LiGeBiS3 (P3m1)

This crystal was modelled from LiGeBiTe3 (P3m1; itself a constructed crystal) by replacing Te by S.

Structure relaxed by HSE06 in our DFT code. Also run on that structure: RPA@r2SCAN (VASP). Relaxed separately: r2SCAN (our DFT code).

Computing times, on virtual CPUs of a shared AMD EPYC server
Method | k-points | One run
HSE06 (our DFT code) | 7×7×3 | 46 s on 2 CPUs
r2SCAN (our DFT code) | 7×7×3 | 22 s on 1 CPU
MS2 (GPAW) | 7×7×3 | not given
SCAN0 (VASP) | 4×4×2 | not given
RPA@r2SCAN (VASP) | n/a | not given
One run is the wall time to compute the 6-atom cell from scratch, at fixed geometry with those k-points, plus any analysis of its bands, orbitals and charges, which differs between methods. The RPA's time for a cell covers about twenty starts of its program, on the primitive cell and several k-meshes, which count as one run.

Spin-orbit coupling is left out of the properties listed below, though the crystal holds Bi. The formation energy's elemental references include the S8 molecule. The RPA's numerical error is about 5 meV per atom in a crystal with a clear gap and 15 in one without, or at times three times that, so it doesn't resolve smaller differences.

The crystal is trigonal (P3m1). Its primitive cell in extended XYZ format, in Å:
6
Lattice="3.8987 0 0 -1.9494 3.3764 0 0 0 9.6474" pbc="T T T"
Li 0 0 0.056
Ge 1.949 1.125 6.762
S 0 0 4.816
S 0 2.251 8.033
S 1.949 1.125 1.476
Bi 0 2.251 3.178

Li has 6 S at 2.66 to 2.80 Å; Ge has 6 S at 2.59 to 2.98 Å; Bi has 6 S at 2.78 to 2.82 Å.

Property | HSE06 | r2SCAN | RPA@r2SCAN
Band gap (eV) | 1.58 | 1.36 | n/a
Formation energy (eV/atom) | −0.551 | −0.618 | −0.653
Volume per atom (Å³) | 21.17 | 21.32 | n/a
Bulk modulus (GPa) | 45 | 44 | n/a
Harmonic-mean electron mass (m_e) | n/a | 0.315 | n/a
Harmonic-mean hole mass (m_e) | n/a | 1.09 | n/a

SCAN0 typically makes a semiconductor's gap 0.7 eV too wide. The hybrid SCAN0 in the program VASP disagrees on the band gap, giving 2.37 eV. GAM in the program VASP disagrees on the volume per atom, giving 23.53 Å³.

At 0 K, PBEsol in our DFT code finds no imaginary vibration at the zone centre, though GAM in the program VASP finds it unstable against strain.